Relaxed structures from a DFT study of these cases:
- the reaction La* + CO(g) → La(CO)* at a top La atom (originally bonded to 9 F) on LaF3(0001)
- the reaction La(CO)* + 3 F* → La vacancy + LaF3(CO)(g) at a top La atom (originally bonded to 9 F) on LaF3(0001)
- the reaction La* + 3 F* → La vacancy + LaF3(g) at a top La atom (originally bonded to 9 F) on LaF3(0001)
- the reaction La* + 3 F* + CO(g) → La vacancy + LaF3(CO)(g) at a top La atom (originally bonded to 9 F) on LaF3(0001)
- the etch reaction LaF3(s) + CO(g) → LaF3(CO)(g) of bulk LaF3 (P-3c1)
- a top La atom (originally bonded to 9 F) carrying 1 CO on LaF3(0001)

They can include metastable forms and reference structures, such as a clean host or a free molecule. Learned potentials proposed many of the starting structures, and made any amorphous part.

A slab (1 C, 81 F, 27 La and 1 O atoms), relaxed in r2SCAN+rVV10 with the first 24 atoms held:
110
Lattice="12.3864 0 0 6.1932 10.727 0 0 0 30" pbc="T T F"
F 9.851 0.834 6.003
F 6.738 0.966 6.004
F 1.99 1.778 6.003
F 3.66 4.408 6.004
F 12.938 4.535 6
F 8.18 5.353 6.004
F 9.845 7.982 6
F 6.738 8.114 6.003
F 14.376 8.937 6
F 10.323 3.577 6.57
F 16.513 7.152 6.57
F 10.322 10.725 6.57
F 0 0 7.025
F 6.193 3.575 7.03
F 12.386 7.151 7.018
La 8.314 2.275 7.205
La 4.007 2.389 7.205
La 12.455 2.486 7.204
La 14.505 5.848 7.205
La 10.198 5.968 7.205
La 6.259 6.062 7.205
La 8.312 9.424 7.204
La 16.392 9.543 7.204
La 12.455 9.638 7.205
F 8.258 0.001 8.011
F 2.065 3.576 8.01
F 8.257 7.15 8.011
F 2.274 0.899 8.414
F 5.833 1.153 8.415
F 10.47 1.52 8.412
F 8.472 4.476 8.414
F 12.03 4.734 8.41
F 4.275 5.1 8.418
F 14.658 8.053 8.409
F 5.835 8.307 8.412
F 10.47 8.667 8.41
F 8.11 2.139 9.606
F 12.673 2.384 9.607
F 3.989 2.636 9.604
F 14.301 5.718 9.607
F 6.481 5.956 9.606
F 10.187 6.209 9.608
F 8.113 9.287 9.607
F 12.669 9.527 9.608
F 16.375 9.783 9.606
F 4.127 0 10.373
F 10.321 3.575 10.373
F 4.13 7.15 10.376
La 6.185 1.148 10.842
La 2.108 1.215 10.843
La 10.283 1.218 10.837
La 12.379 4.722 10.837
La 4.092 4.792 10.844
La 8.3 4.787 10.838
La 6.189 8.298 10.836
La 10.283 8.372 10.838
La 14.494 8.362 10.835
F 0 0.002 10.884
F 6.194 3.578 10.888
F 12.386 7.152 10.902
F 8.255 -0.001 11.286
F 14.45 3.58 11.29
F 8.258 7.151 11.286
F 4.235 2.121 12.058
F 12.1 2.425 12.063
F 8.435 2.611 12.063
F 10.424 5.687 12.065
F 5.908 6.001 12.062
F 14.635 6.183 12.063
F 16.623 9.272 12.062
F 12.095 9.582 12.067
F 8.435 9.766 12.066
F 10.158 0.901 13.26
F 6.522 1.21 13.269
F 1.891 1.484 13.268
F 3.986 4.482 13.287
F 12.717 4.78 13.262
F 8.078 5.045 13.269
F 10.157 8.046 13.262
F 6.53 8.347 13.259
F 14.273 8.622 13.259
F 10.322 3.576 13.667
F 16.513 7.16 13.662
F 10.319 10.723 13.678
La 4.087 2.263 14.491
La 8.378 2.405 14.468
La 12.311 2.482 14.466
La 10.275 5.844 14.471
La 14.568 5.989 14.463
La 6.11 6.058 14.465
La 16.47 9.427 14.466
La 8.375 9.548 14.47
La 12.31 9.625 14.47
F 12.383 0 14.696
F 6.194 3.583 14.746
F 12.383 7.148 14.712
F 8.26 0.001 15.055
F 14.445 3.59 15.063
F 8.252 7.145 15.064
F 2.53 0.831 15.686
F 5.666 0.916 15.686
F 10.382 1.784 15.673
F 8.754 4.415 15.684
F 11.838 4.519 15.679
F 4.179 5.425 15.706
F 14.929 8.005 15.674
F 5.654 8.107 15.67
F 10.377 8.928 15.678
C 4.144 3.112 17.321
O 4.137 3.468 18.386

A slab (1 C, 81 F, 27 La and 1 O atoms), relaxed in r2SCAN+rVV10 with the first 24 atoms held:
110
Lattice="12.3864 0 0 6.1932 10.727 0 0 0 30" pbc="T T F"
F 9.851 0.834 6.003
F 6.738 0.966 6.004
F 1.99 1.778 6.003
F 3.66 4.408 6.004
F 12.938 4.535 6
F 8.18 5.353 6.004
F 9.845 7.982 6
F 6.738 8.114 6.003
F 14.376 8.937 6
F 10.323 3.577 6.57
F 16.513 7.152 6.57
F 10.322 10.725 6.57
F 0 0 7.025
F 6.193 3.575 7.03
F 12.386 7.151 7.018
La 8.314 2.275 7.205
La 4.007 2.389 7.205
La 12.455 2.486 7.204
La 14.505 5.848 7.205
La 10.198 5.968 7.205
La 6.259 6.062 7.205
La 8.312 9.424 7.204
La 16.392 9.543 7.204
La 12.455 9.638 7.205
F 8.257 0.001 8.008
F 2.065 3.575 8.007
F 8.257 7.15 8.007
F 2.27 0.896 8.415
F 5.832 1.157 8.416
F 10.475 1.518 8.413
F 8.468 4.473 8.415
F 12.029 4.738 8.411
F 4.279 5.098 8.419
F 14.654 8.049 8.41
F 5.834 8.312 8.413
F 10.475 8.666 8.411
F 8.119 2.129 9.607
F 12.677 2.396 9.608
F 3.976 2.633 9.605
F 14.309 5.709 9.608
F 6.484 5.968 9.606
F 10.176 6.206 9.609
F 8.122 9.278 9.607
F 12.673 9.538 9.609
F 16.362 9.779 9.606
F 4.127 0.001 10.383
F 10.321 3.574 10.383
F 4.13 7.15 10.386
F 0.001 0.001 10.848
La 6.188 1.148 10.842
La 2.107 1.218 10.843
La 10.28 1.215 10.838
La 12.382 4.721 10.837
La 4.089 4.789 10.845
La 8.299 4.79 10.838
La 6.193 8.298 10.836
La 10.282 8.37 10.838
La 14.493 8.364 10.835
F 6.194 3.578 10.853
F 12.386 7.152 10.871
F 14.449 3.58 11.296
F 8.258 7.151 11.29
F 14.448 10.725 11.291
F 4.25 2.131 12.06
F 12.099 2.407 12.066
F 8.418 2.619 12.065
F 10.438 5.694 12.067
F 5.909 5.982 12.063
F 14.621 6.191 12.065
F 16.639 9.281 12.064
F 12.095 9.566 12.068
F 8.42 9.774 12.067
F 10.13 0.901 13.26
F 6.531 1.19 13.269
F 1.903 1.505 13.267
F 3.964 4.484 13.288
F 12.727 4.762 13.264
F 8.09 5.063 13.269
F 10.135 8.046 13.263
F 6.544 8.324 13.258
F 14.284 8.639 13.259
F 10.321 3.574 13.668
F 16.515 7.162 13.661
F 10.318 10.722 13.677
La 4.08 2.264 14.492
La 8.379 2.399 14.469
La 12.317 2.486 14.469
La 10.27 5.844 14.471
La 14.57 5.986 14.464
La 6.115 6.063 14.464
La 16.464 9.43 14.468
La 8.376 9.542 14.472
La 12.312 9.628 14.471
F 12.383 0.002 14.663
F 6.192 3.582 14.716
F 12.383 7.148 14.686
F 8.258 0.001 15.077
F 14.445 3.592 15.084
F 8.254 7.144 15.085
F 2.521 0.827 15.683
F 5.663 0.922 15.685
F 10.391 1.778 15.672
F 8.746 4.407 15.684
F 11.834 4.527 15.679
F 4.189 5.427 15.706
F 14.919 8.002 15.671
F 5.654 8.118 15.669
F 10.385 8.928 15.678
C 4.237 3.129 17.312
O 4.33 3.499 18.368

A molecule (1 C, 3 F, 1 La and 1 O atoms), relaxed in r2SCAN+rVV10:
6
pbc="F F F"
La 0.962 0.151 -0.082
F 1.356 1.128 1.752
F 1.848 -1.757 -0.305
F 1.016 1.386 -1.798
C -2.039 -0.37 0.169
O -3.143 -0.538 0.263
